Relaxed structures from a DFT study of Sn at the coincidence interface of Cu(111) with two sheets of graphene

They can include metastable forms and reference structures, such as a clean host or a free molecule. Learned potentials proposed many of the starting structures, and made any amorphous part.

A periodic cell (C52Cu83Sn), relaxed in r2SCAN+rVV10 with the first 38 atoms held:
136
Lattice="7.5521 4.3602 0 -7.5521 4.3602 0 0 0 22.0995" pbc="T T T"
C -0.976 0.972 15.995
C 1.734 1.643 15.992
C 3.09 1.979 15.993
C -0.589 2.314 15.988
C 0.766 2.649 15.987
C -2.912 2.985 15.992
C -1.557 3.321 15.987
C 3.477 3.32 15.992
C -5.236 3.655 15.992
C 4.833 3.656 15.995
C -3.881 3.991 15.993
C 1.154 3.991 15.98
C 2.509 4.326 15.987
C -6.204 4.662 15.993
C -1.17 4.662 15.98
C 0.186 4.997 15.978
C 5.22 4.997 15.995
C -3.493 5.333 15.992
C -2.138 5.668 15.987
C 2.897 5.668 15.988
C 4.252 6.003 15.995
C 0.573 6.339 15.98
C 1.929 6.674 15.987
C -1.75 7.01 15.988
C -0.395 7.345 15.987
C -0.008 8.686 15.992
Cu -1.072 1.363 19.25
Cu 5.219 3.543 19.25
Cu 3.962 5.725 19.25
Cu 1.446 1.365 19.251
Cu -4.851 3.544 19.251
Cu -2.331 3.541 19.253
Cu 0.188 3.544 19.256
Cu 2.705 3.545 19.253
Cu -3.59 5.722 19.251
Cu -1.074 5.722 19.256
Cu 1.443 5.726 19.256
Cu 0.183 7.905 19.253
Cu -2.326 2.095 1.223
Cu 0.191 2.093 1.232
Cu 2.709 2.086 1.228
Cu -6.105 4.273 1.224
Cu -3.583 4.272 1.224
Cu -1.062 4.276 1.229
Cu 1.451 4.272 1.224
Cu 3.966 4.271 1.223
Cu 6.479 4.276 1.227
Cu -2.326 6.452 1.232
Cu 0.191 6.455 1.224
Cu 2.709 6.453 1.216
Cu -1.068 1.374 3.284
Cu 1.451 1.36 3.284
Cu -4.84 3.549 3.266
Cu 0.203 3.549 3.285
Cu 2.713 3.531 3.269
Cu 5.221 3.55 3.283
Cu -2.308 3.556 3.27
Cu -3.578 5.721 3.284
Cu -1.059 5.734 3.285
Cu 1.453 5.728 3.267
Cu 3.972 5.727 3.265
Cu 0.18 7.917 3.269
Cu 0.177 0.647 5.34
Cu -3.547 2.84 5.285
Cu -1.053 2.828 5.339
Cu 1.451 2.802 5.34
Cu 3.968 2.802 5.34
Cu -4.843 4.998 5.34
Cu -2.31 5.006 5.34
Cu 0.192 4.999 5.34
Cu 2.709 4.956 5.285
Cu 5.226 4.999 5.338
Cu -1.081 7.187 5.34
Cu 1.412 7.2 5.285
Cu -2.253 2.093 7.407
Cu 0.196 2.094 7.408
Cu 2.714 2.095 7.408
Cu 1.418 4.214 7.411
Cu 4.007 4.214 7.406
Cu -6.131 4.335 7.409
Cu -3.547 4.334 7.41
Cu -1.066 4.272 7.41
Cu 6.491 4.273 7.405
Cu -2.322 6.453 7.407
Cu 0.124 6.452 7.41
Sn 2.71 6.454 7.447
Cu -1.048 1.358 9.457
Cu 1.458 1.387 9.463
Cu -2.329 3.542 9.469
Cu 0.179 3.541 9.466
Cu 5.251 3.538 9.456
Cu 2.716 3.551 9.465
Cu -3.58 5.742 9.463
Cu -1.075 5.714 9.465
Cu 0.204 7.905 9.464
Cu -4.84 3.599 9.585
Cu 1.41 5.699 9.586
Cu 4.018 5.697 9.575
C 0.404 1.332 12.72
C 1.759 1.668 12.716
C -1.92 2.004 12.738
C -0.564 2.339 12.725
C -4.243 2.675 12.738
C -2.888 3.01 12.736
C 2.146 3.01 12.719
C 3.501 3.346 12.726
C -5.212 3.681 12.725
C -0.177 3.681 12.719
C 1.178 4.016 12.721
C 6.213 4.016 12.73
C -7.536 4.351 12.725
C -2.501 4.352 12.724
C -1.145 4.687 12.72
C 3.889 4.687 12.738
C -4.825 5.023 12.72
C 5.245 5.022 12.74
C -3.469 5.358 12.72
C 1.566 5.358 12.725
C 2.921 5.694 12.739
C -0.759 6.028 12.719
C 0.597 6.364 12.724
C -3.083 6.7 12.721
C -1.727 7.035 12.723
C 0.984 7.705 12.725
Cu 0.184 0.638 21.283
Cu -3.59 2.817 21.279
Cu -1.071 2.817 21.284
Cu 1.446 2.814 21.285
Cu 3.962 2.814 21.284
Cu -4.849 4.995 21.281
Cu -2.33 4.997 21.285
Cu 0.187 4.997 21.284
Cu 2.703 4.995 21.28
Cu 5.219 4.997 21.28
Cu -1.075 7.179 21.285
Cu 1.442 7.178 21.281

A slab (C52Cu83Sn), relaxed in r2SCAN+rVV10 with the first 38 atoms held:
136
Lattice="7.5521 4.3602 0 -7.5521 4.3602 0 0 0 31.86" pbc="T T F"
C -0.976 0.972 9.832
C 1.734 1.643 9.83
C 3.09 1.979 9.83
C -0.589 2.314 9.825
C 0.766 2.649 9.824
C -2.912 2.985 9.829
C -1.557 3.321 9.824
C 3.477 3.32 9.829
C -5.236 3.655 9.83
C 4.833 3.656 9.832
C -3.881 3.991 9.83
C 1.154 3.991 9.818
C 2.509 4.326 9.824
C -6.204 4.662 9.83
C -1.17 4.662 9.818
C 0.186 4.997 9.815
C 5.22 4.997 9.832
C -3.493 5.333 9.83
C -2.138 5.668 9.824
C 2.897 5.668 9.825
C 4.252 6.003 9.832
C 0.573 6.339 9.818
C 1.929 6.674 9.824
C -1.75 7.01 9.825
C -0.395 7.345 9.824
C -0.008 8.686 9.829
Cu -1.072 1.363 13.087
Cu 1.446 1.365 13.088
Cu -4.851 3.544 13.088
Cu -2.331 3.541 13.09
Cu 0.188 3.544 13.093
Cu 2.705 3.545 13.09
Cu 5.219 3.543 13.087
Cu -3.59 5.722 13.088
Cu -1.074 5.722 13.093
Cu 1.443 5.726 13.093
Cu 3.962 5.725 13.087
Cu 0.183 7.905 13.09
C -0.01 0.055 6.467
C 0.378 1.397 6.467
C 1.733 1.732 6.467
C -1.946 2.067 6.467
C -0.591 2.403 6.467
C -4.27 2.738 6.467
C -2.914 3.074 6.467
C 2.12 3.074 6.466
C 3.476 3.409 6.467
C -5.238 3.744 6.467
C -0.203 3.744 6.465
C 1.152 4.08 6.465
C 6.187 4.08 6.467
C -2.527 4.415 6.466
C -1.171 4.751 6.465
C 3.863 4.75 6.467
C -4.851 5.086 6.467
C 5.219 5.086 6.468
C -3.495 5.421 6.467
C 1.54 5.421 6.465
C 2.895 5.757 6.467
C -0.784 6.092 6.465
C 0.571 6.428 6.466
C -3.108 6.763 6.467
C -1.752 7.098 6.467
C 0.959 7.769 6.467
Cu 0.186 0.637 15.126
Cu -3.59 2.818 15.126
Cu -1.072 2.817 15.128
Cu 1.446 2.817 15.128
Cu 3.962 2.817 15.126
Cu -4.85 4.997 15.126
Cu -2.334 4.997 15.128
Cu 0.186 4.997 15.13
Cu 2.706 4.999 15.128
Cu 5.222 4.998 15.124
Cu -1.074 7.177 15.127
Cu 1.444 7.177 15.127
Cu -2.328 2.093 17.176
Cu 0.191 2.093 17.176
Cu 2.71 2.093 17.177
Cu -6.103 4.274 17.179
Cu -3.587 4.275 17.178
Cu -1.069 4.274 17.176
Cu 1.451 4.274 17.176
Cu 3.969 4.274 17.177
Cu 6.485 4.272 17.178
Cu -2.327 6.453 17.179
Cu 0.191 6.455 17.178
Cu 2.709 6.455 17.178
Cu -1.066 1.369 19.232
Cu 1.452 1.369 19.233
Cu -4.841 3.548 19.236
Cu -2.324 3.547 19.232
Cu 0.193 3.548 19.231
Cu 2.711 3.548 19.233
Cu 5.228 3.549 19.236
Cu -3.582 5.727 19.239
Cu -1.065 5.728 19.234
Cu 1.452 5.728 19.234
Cu 3.968 5.728 19.238
Cu 0.193 7.91 19.239
Cu 0.191 0.646 21.295
Cu -3.586 2.819 21.293
Cu -1.067 2.821 21.289
Cu 1.449 2.822 21.29
Cu 3.967 2.82 21.293
Cu -4.843 5.001 21.292
Cu -2.322 4.998 21.295
Cu 0.192 4.999 21.29
Cu 2.703 4.997 21.298
Cu 5.224 5 21.293
Cu -1.067 7.18 21.292
Cu 1.449 7.181 21.293
Cu -2.317 2.099 23.34
Cu 2.708 2.099 23.341
Cu -6.099 4.28 23.34
Cu -3.576 4.276 23.34
Cu 3.968 4.276 23.34
Cu 6.491 4.281 23.34
Cu -2.319 6.453 23.34
Cu 0.195 6.45 23.341
Cu 2.711 6.453 23.34
Cu 0.195 2.11 23.36
Cu -1.051 4.269 23.36
Cu 1.441 4.269 23.362
Cu -1.082 1.338 25.396
Cu 1.478 1.337 25.394
Cu -2.359 3.549 25.396
Cu 2.756 3.549 25.396
Cu -4.837 3.551 25.371
Cu 5.233 3.551 25.371
Cu -3.576 5.73 25.371
Cu 3.973 5.73 25.371
Cu -1.079 5.767 25.394
Cu 1.476 5.767 25.396
Cu 0.198 7.913 25.371
Sn 0.199 3.552 26.022

A slab (C52Cu84Sn), relaxed in r2SCAN+rVV10 with the first 38 atoms held:
137
Lattice="7.5521 4.3602 0 -7.5521 4.3602 0 0 0 31.86" pbc="T T F"
C -0.976 0.972 9.832
C 1.734 1.643 9.83
C 3.09 1.979 9.83
C -0.589 2.314 9.825
C 0.766 2.649 9.824
C -2.912 2.985 9.829
C -1.557 3.321 9.824
C 3.477 3.32 9.829
C -5.236 3.655 9.83
C 4.833 3.656 9.832
C -3.881 3.991 9.83
C 1.154 3.991 9.818
C 2.509 4.326 9.824
C -6.204 4.662 9.83
C -1.17 4.662 9.818
C 0.186 4.997 9.815
C 5.22 4.997 9.832
C -3.493 5.333 9.83
C -2.138 5.668 9.824
C 2.897 5.668 9.825
C 4.252 6.003 9.832
C 0.573 6.339 9.818
C 1.929 6.674 9.824
C -1.75 7.01 9.825
C -0.395 7.345 9.824
C -0.008 8.686 9.829
Cu -1.072 1.363 13.087
Cu 1.446 1.365 13.088
Cu -4.851 3.544 13.088
Cu -2.331 3.541 13.09
Cu 0.188 3.544 13.093
Cu 2.705 3.545 13.09
Cu 5.219 3.543 13.087
Cu -3.59 5.722 13.088
Cu -1.074 5.722 13.093
Cu 1.443 5.726 13.093
Cu 3.962 5.725 13.087
Cu 0.183 7.905 13.09
C 0.307 1.241 6.467
C 1.663 1.576 6.467
C -2.017 1.912 6.467
C -0.661 2.247 6.466
C -4.34 2.582 6.467
C -2.985 2.918 6.467
C 2.05 2.918 6.466
C 3.405 3.253 6.467
C -5.309 3.589 6.466
C -0.274 3.589 6.465
C 1.082 3.924 6.465
C 6.116 3.924 6.467
C -2.598 4.259 6.466
C -1.242 4.595 6.465
C 3.793 4.595 6.467
C -4.921 4.93 6.467
C 5.148 4.93 6.467
C -3.566 5.266 6.467
C 1.469 5.266 6.465
C 2.824 5.601 6.466
C -0.855 5.936 6.465
C 0.501 6.272 6.465
C -3.179 6.607 6.467
C -1.823 6.943 6.466
C 0.888 7.613 6.466
C -0.08 8.62 6.467
Cu 0.186 0.639 15.127
Cu -3.591 2.817 15.129
Cu -1.073 2.817 15.125
Cu 1.445 2.817 15.13
Cu 3.961 2.816 15.127
Cu -4.849 4.997 15.125
Cu -2.333 4.996 15.128
Cu 0.186 4.997 15.13
Cu 2.703 4.997 15.125
Cu 5.22 4.998 15.125
Cu -1.074 7.178 15.123
Cu 1.445 7.178 15.128
Cu -2.325 2.094 17.178
Cu 0.189 2.094 17.179
Cu 2.708 2.092 17.179
Cu -6.103 4.275 17.175
Cu -3.588 4.274 17.179
Cu -1.069 4.272 17.177
Cu 1.451 4.275 17.18
Cu 3.965 4.274 17.175
Cu 6.483 4.272 17.174
Cu -2.325 6.454 17.174
Cu 0.188 6.455 17.175
Cu 2.707 6.452 17.179
Cu -1.068 1.364 19.233
Cu 1.45 1.367 19.236
Cu -4.844 3.548 19.236
Cu -2.327 3.547 19.236
Cu 0.191 3.546 19.236
Cu 2.708 3.547 19.236
Cu 5.224 3.549 19.232
Cu -3.582 5.729 19.232
Cu -1.068 5.725 19.233
Cu 1.446 5.729 19.234
Cu 3.966 5.728 19.236
Cu 0.192 7.909 19.233
Cu 0.193 0.642 21.291
Cu -3.587 2.821 21.302
Cu -1.069 2.812 21.288
Cu 1.449 2.819 21.302
Cu 3.964 2.822 21.292
Cu -4.837 5.005 21.288
Cu -2.327 4.997 21.293
Cu 0.19 4.997 21.292
Cu 2.7 5.004 21.288
Cu 5.222 5.002 21.291
Cu -1.069 7.18 21.278
Cu 1.451 7.182 21.291
Cu -6.088 4.283 23.325
Cu -1.064 4.264 23.33
Cu 3.96 4.283 23.33
Cu 6.487 4.272 23.332
Cu -2.319 6.459 23.333
Cu 0.19 6.458 23.332
Cu -2.321 2.088 23.357
Cu 0.191 2.087 23.358
Cu 2.72 2.098 23.357
Cu -3.576 4.283 23.357
Cu 1.447 4.282 23.358
Cu 2.703 6.458 23.358
Cu -1.064 1.346 25.426
Cu 1.471 1.376 25.388
Cu -2.32 3.531 25.389
Cu 0.19 3.533 25.391
Cu -4.826 3.562 25.388
Cu 2.698 3.561 25.389
Cu 5.186 3.573 25.368
Cu -3.562 5.741 25.422
Cu -1.066 5.681 25.368
Cu 1.433 5.741 25.426
Cu 3.954 5.734 25.391
Cu 0.241 7.937 25.358
Sn -1.045 7.195 27.456

A slab (C52Cu84Sn), relaxed in r2SCAN+rVV10 with the first 38 atoms held:
137
Lattice="7.5521 4.3602 0 -7.5521 4.3602 0 0 0 31.86" pbc="T T F"
C -0.976 0.972 9.832
C 1.734 1.643 9.83
C 3.09 1.979 9.83
C -0.589 2.314 9.825
C 0.766 2.649 9.824
C -2.912 2.985 9.829
C -1.557 3.321 9.824
C 3.477 3.32 9.829
C -5.236 3.655 9.83
C 4.833 3.656 9.832
C -3.881 3.991 9.83
C 1.154 3.991 9.818
C 2.509 4.326 9.824
C -6.204 4.662 9.83
C -1.17 4.662 9.818
C 0.186 4.997 9.815
C 5.22 4.997 9.832
C -3.493 5.333 9.83
C -2.138 5.668 9.824
C 2.897 5.668 9.825
C 4.252 6.003 9.832
C 0.573 6.339 9.818
C 1.929 6.674 9.824
C -1.75 7.01 9.825
C -0.395 7.345 9.824
C -0.008 8.686 9.829
Cu -1.072 1.363 13.087
Cu 1.446 1.365 13.088
Cu -4.851 3.544 13.088
Cu -2.331 3.541 13.09
Cu 0.188 3.544 13.093
Cu 2.705 3.545 13.09
Cu 5.219 3.543 13.087
Cu -3.59 5.722 13.088
Cu -1.074 5.722 13.093
Cu 1.443 5.726 13.093
Cu 3.962 5.725 13.087
Cu 0.183 7.905 13.09
C -0.008 0.074 6.467
C 0.379 1.416 6.467
C 1.734 1.751 6.467
C -1.945 2.086 6.467
C -0.589 2.422 6.467
C -4.269 2.757 6.467
C -2.913 3.093 6.467
C 2.122 3.093 6.467
C 3.477 3.428 6.467
C -5.237 3.764 6.467
C -0.202 3.763 6.465
C 1.153 4.099 6.465
C 6.188 4.099 6.468
C -2.526 4.434 6.467
C -1.17 4.77 6.466
C 3.865 4.77 6.468
C -4.85 5.105 6.467
C 5.22 5.105 6.468
C -3.494 5.441 6.467
C 1.541 5.44 6.466
C 2.896 5.776 6.467
C -0.783 6.111 6.466
C 0.573 6.447 6.466
C -3.107 6.782 6.467
C -1.751 7.118 6.467
C 0.96 7.788 6.467
Cu 0.186 0.637 15.127
Cu -3.592 2.817 15.126
Cu -1.074 2.816 15.128
Cu 1.445 2.817 15.128
Cu 3.963 2.816 15.124
Cu -4.85 4.997 15.127
Cu -2.333 4.997 15.126
Cu 0.185 4.997 15.129
Cu 2.703 4.998 15.127
Cu 5.22 4.998 15.124
Cu -1.075 7.177 15.125
Cu 1.443 7.179 15.128
Cu -2.328 2.092 17.178
Cu 0.19 2.094 17.179
Cu 2.708 2.095 17.175
Cu -6.103 4.274 17.178
Cu -3.585 4.273 17.175
Cu -1.071 4.273 17.176
Cu 1.448 4.274 17.179
Cu 3.965 4.272 17.175
Cu 6.483 4.273 17.174
Cu -2.328 6.453 17.178
Cu 0.188 6.454 17.176
Cu 2.707 6.453 17.179
Cu -1.068 1.363 19.234
Cu 1.451 1.369 19.233
Cu -4.842 3.548 19.233
Cu -2.328 3.544 19.237
Cu 0.187 3.547 19.234
Cu 2.705 3.548 19.237
Cu 5.225 3.548 19.233
Cu -3.586 5.727 19.233
Cu -1.068 5.727 19.233
Cu 1.446 5.73 19.235
Cu 3.965 5.724 19.234
Cu 0.192 7.909 19.236
Cu 0.195 0.644 21.294
Cu -3.588 2.812 21.293
Cu -1.07 2.813 21.294
Cu 1.441 2.823 21.293
Cu 3.962 2.822 21.284
Cu -4.846 5 21.292
Cu -2.328 4.997 21.284
Cu 0.189 5 21.293
Cu 2.701 5.003 21.294
Cu 5.223 5 21.293
Cu -1.066 7.183 21.285
Cu 1.454 7.183 21.294
Cu 2.708 2.099 23.333
Cu -3.582 4.272 23.334
Cu -1.066 4.273 23.338
Cu 3.966 4.277 23.337
Cu 6.49 4.278 23.335
Cu -2.324 6.456 23.324
Cu 0.196 6.458 23.335
Cu -2.325 2.099 23.36
Cu 0.193 2.096 23.355
Cu -6.102 4.275 23.357
Cu 1.454 4.274 23.36
Cu 2.711 6.456 23.355
Cu -1.065 1.382 25.391
Cu 1.442 1.365 25.389
Cu -4.851 3.543 25.389
Cu 0.202 3.545 25.393
Cu 2.725 3.541 25.419
Cu -2.324 3.567 25.42
Cu 5.232 3.593 25.374
Cu -3.624 5.706 25.365
Cu -1.026 5.711 25.374
Cu 1.463 5.724 25.391
Cu 3.97 5.739 25.392
Cu 0.182 7.903 25.414
Sn -2.342 6.447 27.469

A slab (C52Cu84Sn), relaxed in r2SCAN+rVV10 with the first 38 atoms held:
137
Lattice="7.5521 4.3602 0 -7.5521 4.3602 0 0 0 31.86" pbc="T T F"
C -0.976 0.972 9.832
C 1.734 1.643 9.83
C 3.09 1.979 9.83
C -0.589 2.314 9.825
C 0.766 2.649 9.824
C -2.912 2.985 9.829
C -1.557 3.321 9.824
C 3.477 3.32 9.829
C -5.236 3.655 9.83
C 4.833 3.656 9.832
C -3.881 3.991 9.83
C 1.154 3.991 9.818
C 2.509 4.326 9.824
C -6.204 4.662 9.83
C -1.17 4.662 9.818
C 0.186 4.997 9.815
C 5.22 4.997 9.832
C -3.493 5.333 9.83
C -2.138 5.668 9.824
C 2.897 5.668 9.825
C 4.252 6.003 9.832
C 0.573 6.339 9.818
C 1.929 6.674 9.824
C -1.75 7.01 9.825
C -0.395 7.345 9.824
C -0.008 8.686 9.829
Cu -1.072 1.363 13.087
Cu 1.446 1.365 13.088
Cu -4.851 3.544 13.088
Cu -2.331 3.541 13.09
Cu 0.188 3.544 13.093
Cu 2.705 3.545 13.09
Cu 5.219 3.543 13.087
Cu -3.59 5.722 13.088
Cu -1.074 5.722 13.093
Cu 1.443 5.726 13.093
Cu 3.962 5.725 13.087
Cu 0.183 7.905 13.09
Sn -0.1 6.153 3.9
C -1.144 4.635 6.438
C 1.577 5.309 6.434
C -0.761 5.987 6.37
C 0.61 6.326 6.372
C -1.728 7.005 6.434
C 0.993 7.677 6.441
C 0.41 1.293 6.535
C 1.765 1.629 6.519
C -1.917 1.964 6.519
C -0.561 2.299 6.534
C -4.24 2.634 6.477
C -2.886 2.968 6.497
C 2.151 2.97 6.516
C 3.506 3.306 6.498
C -5.204 3.644 6.476
C -0.174 3.635 6.5
C 1.184 3.971 6.495
C 6.216 3.982 6.497
C -2.499 4.309 6.474
C 3.894 4.646 6.498
C -4.818 4.985 6.497
C 5.25 4.983 6.517
C -3.464 5.319 6.477
C 2.929 5.65 6.474
C -3.08 6.663 6.473
C 0.022 8.678 6.504
Cu 0.185 0.638 15.126
Cu -3.592 2.817 15.126
Cu -1.074 2.816 15.127
Cu 1.445 2.817 15.127
Cu 3.962 2.816 15.126
Cu -4.85 4.997 15.126
Cu -2.333 4.996 15.127
Cu 0.185 4.997 15.13
Cu 2.703 4.997 15.127
Cu 5.22 4.997 15.124
Cu -1.074 7.177 15.127
Cu 1.443 7.178 15.128
Cu -2.328 2.093 17.177
Cu 0.19 2.093 17.177
Cu 2.708 2.093 17.177
Cu -6.104 4.274 17.177
Cu -3.587 4.273 17.177
Cu -1.069 4.273 17.178
Cu 1.449 4.273 17.178
Cu 3.966 4.273 17.177
Cu 6.483 4.274 17.177
Cu -2.327 6.453 17.177
Cu 0.19 6.454 17.178
Cu 2.707 6.453 17.177
Cu -1.07 1.366 19.234
Cu 1.448 1.366 19.234
Cu -4.846 3.546 19.234
Cu -2.328 3.546 19.234
Cu 0.189 3.546 19.235
Cu 2.707 3.546 19.234
Cu 5.224 3.546 19.234
Cu -3.587 5.726 19.234
Cu -1.07 5.726 19.235
Cu 1.448 5.726 19.234
Cu 3.965 5.726 19.234
Cu 0.189 7.907 19.234
Cu 0.189 0.639 21.291
Cu -3.587 2.819 21.291
Cu -1.07 2.819 21.291
Cu 1.448 2.819 21.291
Cu 3.965 2.819 21.291
Cu -4.846 4.999 21.291
Cu -2.328 4.999 21.291
Cu 0.189 4.999 21.291
Cu 2.706 4.999 21.291
Cu 5.224 4.999 21.291
Cu -1.07 7.18 21.291
Cu 1.448 7.18 21.291
Cu -2.324 2.096 23.343
Cu 0.194 2.095 23.343
Cu 2.711 2.095 23.343
Cu -6.1 4.276 23.343
Cu -3.582 4.276 23.343
Cu -1.065 4.276 23.343
Cu 1.453 4.276 23.343
Cu 3.97 4.276 23.343
Cu 6.487 4.276 23.343
Cu -2.324 6.456 23.343
Cu 0.194 6.456 23.343
Cu 2.711 6.456 23.343
Cu -1.066 1.368 25.381
Cu 1.452 1.368 25.381
Cu -4.842 3.548 25.381
Cu -2.324 3.548 25.381
Cu 0.193 3.548 25.381
Cu 2.71 3.548 25.381
Cu 5.228 3.548 25.381
Cu -3.583 5.728 25.381
Cu -1.066 5.729 25.381
Cu 1.452 5.729 25.381
Cu 3.969 5.729 25.381
Cu 0.193 7.909 25.381

A slab (C52Cu84Sn, net moment 1.9 μB), relaxed in r2SCAN+rVV10 with the first 38 atoms held:
137
Lattice="7.5521 4.3602 0 -7.5521 4.3602 0 0 0 31.86" pbc="T T F"
C -0.976 0.972 9.832
C 1.734 1.643 9.83
C 3.09 1.979 9.83
C -0.589 2.314 9.825
C 0.766 2.649 9.824
C -2.912 2.985 9.829
C -1.557 3.321 9.824
C 3.477 3.32 9.829
C -5.236 3.655 9.83
C 4.833 3.656 9.832
C -3.881 3.991 9.83
C 1.154 3.991 9.818
C 2.509 4.326 9.824
C -6.204 4.662 9.83
C -1.17 4.662 9.818
C 0.186 4.997 9.815
C 5.22 4.997 9.832
C -3.493 5.333 9.83
C -2.138 5.668 9.824
C 2.897 5.668 9.825
C 4.252 6.003 9.832
C 0.573 6.339 9.818
C 1.929 6.674 9.824
C -1.75 7.01 9.825
C -0.395 7.345 9.824
C -0.008 8.686 9.829
Cu -1.072 1.363 13.087
Cu 1.446 1.365 13.088
Cu -4.851 3.544 13.088
Cu -2.331 3.541 13.09
Cu 0.188 3.544 13.093
Cu 2.705 3.545 13.09
Cu 5.219 3.543 13.087
Cu -3.59 5.722 13.088
Cu -1.074 5.722 13.093
Cu 1.443 5.726 13.093
Cu 3.962 5.725 13.087
Cu 0.183 7.905 13.09
Sn -0.824 5.958 3.652
C -1.215 4.609 6.443
C -0.826 5.957 6.417
C 0.537 6.294 6.443
C -1.798 6.968 6.444
C 0.337 1.261 6.493
C 1.692 1.597 6.495
C -1.988 1.932 6.481
C -0.632 2.266 6.486
C -4.311 2.603 6.481
C -2.957 2.938 6.481
C 2.078 2.938 6.493
C 3.434 3.275 6.487
C -5.278 3.61 6.487
C -0.244 3.606 6.473
C 1.111 3.943 6.482
C 6.146 3.948 6.473
C -2.572 4.278 6.472
C 3.822 4.615 6.482
C -4.892 4.951 6.494
C 5.177 4.952 6.482
C -3.538 5.286 6.484
C 1.501 5.284 6.471
C 2.855 5.621 6.481
C -3.153 6.629 6.475
C 0.92 7.637 6.474
C -0.05 8.641 6.484
Cu 0.185 0.638 15.126
Cu -3.592 2.817 15.126
Cu -1.074 2.816 15.127
Cu 1.445 2.817 15.127
Cu 3.962 2.816 15.126
Cu -4.85 4.997 15.126
Cu -2.333 4.996 15.127
Cu 0.185 4.997 15.13
Cu 2.703 4.997 15.127
Cu 5.22 4.997 15.124
Cu -1.074 7.177 15.127
Cu 1.443 7.178 15.127
Cu -2.328 2.093 17.177
Cu 0.19 2.093 17.177
Cu 2.708 2.093 17.177
Cu -6.104 4.274 17.177
Cu -3.586 4.273 17.177
Cu -1.069 4.273 17.178
Cu 1.449 4.273 17.178
Cu 3.966 4.273 17.177
Cu 6.483 4.274 17.177
Cu -2.327 6.453 17.177
Cu 0.19 6.454 17.178
Cu 2.707 6.453 17.177
Cu -1.07 1.366 19.234
Cu 1.448 1.366 19.234
Cu -4.846 3.546 19.234
Cu -2.328 3.546 19.234
Cu 0.189 3.546 19.234
Cu 2.707 3.546 19.234
Cu 5.224 3.546 19.234
Cu -3.587 5.726 19.234
Cu -1.07 5.726 19.234
Cu 1.448 5.726 19.234
Cu 3.965 5.726 19.234
Cu 0.189 7.906 19.234
Cu 0.189 0.639 21.291
Cu -3.587 2.819 21.291
Cu -1.07 2.819 21.291
Cu 1.448 2.819 21.291
Cu 3.965 2.819 21.291
Cu -4.846 4.999 21.291
Cu -2.328 4.999 21.291
Cu 0.189 4.999 21.291
Cu 2.707 4.999 21.291
Cu 5.224 4.999 21.291
Cu -1.07 7.18 21.291
Cu 1.448 7.18 21.291
Cu -2.323 2.095 23.343
Cu 0.194 2.095 23.343
Cu 2.711 2.095 23.343
Cu -6.099 4.276 23.343
Cu -3.582 4.276 23.343
Cu -1.065 4.276 23.343
Cu 1.453 4.276 23.343
Cu 3.97 4.276 23.343
Cu 6.487 4.276 23.343
Cu -2.323 6.456 23.343
Cu 0.194 6.456 23.343
Cu 2.711 6.456 23.343
Cu -1.066 1.368 25.381
Cu 1.452 1.368 25.381
Cu -4.842 3.548 25.381
Cu -2.324 3.548 25.381
Cu 0.193 3.548 25.381
Cu 2.711 3.548 25.381
Cu 5.228 3.548 25.381
Cu -3.583 5.728 25.381
Cu -1.066 5.728 25.381
Cu 1.452 5.728 25.381
Cu 3.969 5.728 25.381
Cu 0.193 7.908 25.381
